Relaxed surfaces of KClF (I4/mmm)

Miller indices refer to the conventional cell with roughly a = 3.7 Å, c = 19.2 Å. A slab's termination, or an adsorbate's site, needn't be the most stable one. Unless it was free, the lattice is the bulk crystal's, which may come from another functional.

A (001) slab (4 Cl, 4 F and 4 K atoms), relaxed in r2SCAN with the first 5 atoms held:
12
Lattice="3.7651 0 0 0 3.7651 0 0 0 31.9082" pbc="T T F"
F 0 0 12.275
F 1.883 1.883 14.608
K 0 0 14.887
Cl 1.883 1.883 17.021
Cl 1.883 1.883 19.102
Cl 0 0 7.872
Cl 0 0 9.906
K 1.883 1.883 11.984
K 0 0 21.3
F 1.883 1.883 21.522
F 0 0 23.97
K 1.883 1.883 24.076

A (114) slab (10 Cl, 10 F and 10 K atoms), relaxed in r2SCAN:
30
Lattice="5.3246 0 0 2.6623 10.6653 0 0 0 26.2309" pbc="T T F"
Cl 5.325 6.104 7.625
K 2.662 0.239 7.825
F 5.325 0.357 8.044
Cl 5.325 7.77 8.854
F 2.662 2.329 9.224
K 5.325 2.595 9.251
K 2.662 9.463 10.075
Cl 2.662 4.427 10.223
F 5.325 9.603 10.162
Cl 2.662 6.255 11.232
F 5.325 1.029 11.417
K 2.662 1.256 11.606
K 5.325 8.083 12.383
F 2.662 8.393 12.525
Cl 5.325 3.115 12.602
Cl 5.325 4.925 13.629
F 5.325 10.312 13.706
K 2.662 10.621 13.848
K 2.662 6.783 14.625
F 5.325 7.011 14.814
Cl 2.662 1.785 14.999
Cl 2.662 3.612 16.008
F 2.662 9.102 16.069
K 5.325 9.242 16.156
K 5.325 5.444 16.98
F 2.662 5.71 17.007
Cl 5.325 0.269 17.377
F 5.325 7.682 18.187
K 2.662 7.801 18.406
Cl 5.325 1.936 18.606

A (116) slab (12 Cl, 12 F and 12 K atoms), relaxed in r2SCAN with the first 15 atoms held:
36
Lattice="5.3246 0 0 0 12.2142 0 0 0 28.2643" pbc="T T F"
Cl 0 9.714 11.808
F 2.662 6.147 12.244
K 0 6.359 12.427
K 0 2.43 12.551
F 2.662 2.641 12.733
Cl 0 11.289 13.169
Cl 2.662 7.973 13.823
F 0 4.406 14.259
K 2.662 4.618 14.442
K 2.662 0.689 14.565
F 0 0.901 14.748
Cl 2.662 9.548 15.184
Cl 0 6.232 15.837
F 2.662 2.666 16.273
K 0 2.877 16.456
Cl 0 1.592 7.286
K 0 6.097 8.569
F 2.662 6.176 8.819
Cl 0 2.854 8.908
Cl 2.662 11.814 9.628
F 0 7.873 10.341
K 2.662 8.144 10.43
K 2.662 4.264 10.474
F 0 4.334 10.668
Cl 2.662 1.014 11.121
K 0 11.186 16.55
F 2.662 11.364 16.729
Cl 0 7.806 17.213
Cl 2.662 4.255 17.892
F 0 0.985 18.288
K 2.662 1.045 18.447
K 2.662 9.423 18.583
F 0 9.654 18.666
Cl 2.662 5.67 19.399
F 2.662 11.422 20.19
K 0 11.562 20.296

A (118) slab (12 Cl, 12 F and 12 K atoms), relaxed in r2SCAN with the first 18 atoms held:
36
Lattice="5.3246 0 0 2.6623 14.0997 0 0 0 27.9074" pbc="T T F"
Cl 5.325 0.706 11.403
F 2.662 4.299 11.481
F 2.662 7.839 11.498
Cl 5.325 11.431 11.576
K 5.325 8.022 11.709
K 2.662 2.105 13.015
Cl 5.325 12.795 13.148
F 5.325 2.288 13.226
F 5.325 5.828 13.243
Cl 2.662 9.421 13.321
K 2.662 6.011 13.454
K 5.325 0.094 14.76
Cl 2.662 10.785 14.893
F 2.662 0.277 14.971
F 2.662 3.817 14.988
Cl 5.325 7.41 15.066
K 5.325 4 15.199
K 5.325 12.183 16.504
K 5.325 8.125 7.967
F 2.662 8.203 8.083
K 2.662 6.135 9.608
F 5.325 6.228 9.693
F 5.325 9.807 9.833
Cl 2.662 13.588 9.757
K 2.662 9.972 9.952
K 5.325 4.186 11.283
F 2.662 12.418 16.615
Cl 5.325 8.626 16.702
F 5.325 1.854 16.772
Cl 2.662 5.189 16.854
K 2.662 1.904 16.992
F 5.325 13.888 18.376
Cl 2.662 6.337 18.549
K 2.662 13.924 18.626
Cl 5.325 3.066 18.748
Cl 5.325 4.064 20.541

A (118) slab (12 Cl, 12 F and 12 K atoms), relaxed in r2SCAN:
36
Lattice="5.3246 0 0 2.6623 14.0997 0 0 0 26.0123" pbc="T T F"
Cl 2.662 13.676 7.609
F 5.325 9.901 7.977
K 2.662 10.22 8.149
K 5.325 3.921 9.203
Cl 5.325 0.718 9.339
F 2.662 3.954 9.442
F 2.662 8.097 9.645
Cl 5.325 11.461 9.612
K 5.325 8.179 9.885
K 2.662 1.958 11.028
F 5.325 5.758 10.964
F 5.325 2.052 11.155
K 2.662 5.853 11.158
Cl 5.325 12.802 11.23
Cl 2.662 9.544 11.448
F 2.662 3.78 12.853
K 5.325 0.069 12.968
K 5.325 4.026 13.044
Cl 5.325 7.323 12.958
Cl 2.662 10.871 13.054
F 2.662 0.315 13.159
Cl 5.325 8.651 14.564
Cl 2.662 5.392 14.782
F 5.325 2.042 14.858
K 5.325 12.341 14.855
K 2.662 2.137 14.984
F 2.662 12.436 15.048
K 2.662 10.015 16.127
Cl 2.662 6.734 16.4
F 5.325 10.097 16.367
F 2.662 0.141 16.57
Cl 5.325 3.377 16.673
K 5.325 0.174 16.81
K 5.325 7.974 17.863
F 2.662 8.294 18.036
Cl 5.325 4.518 18.403
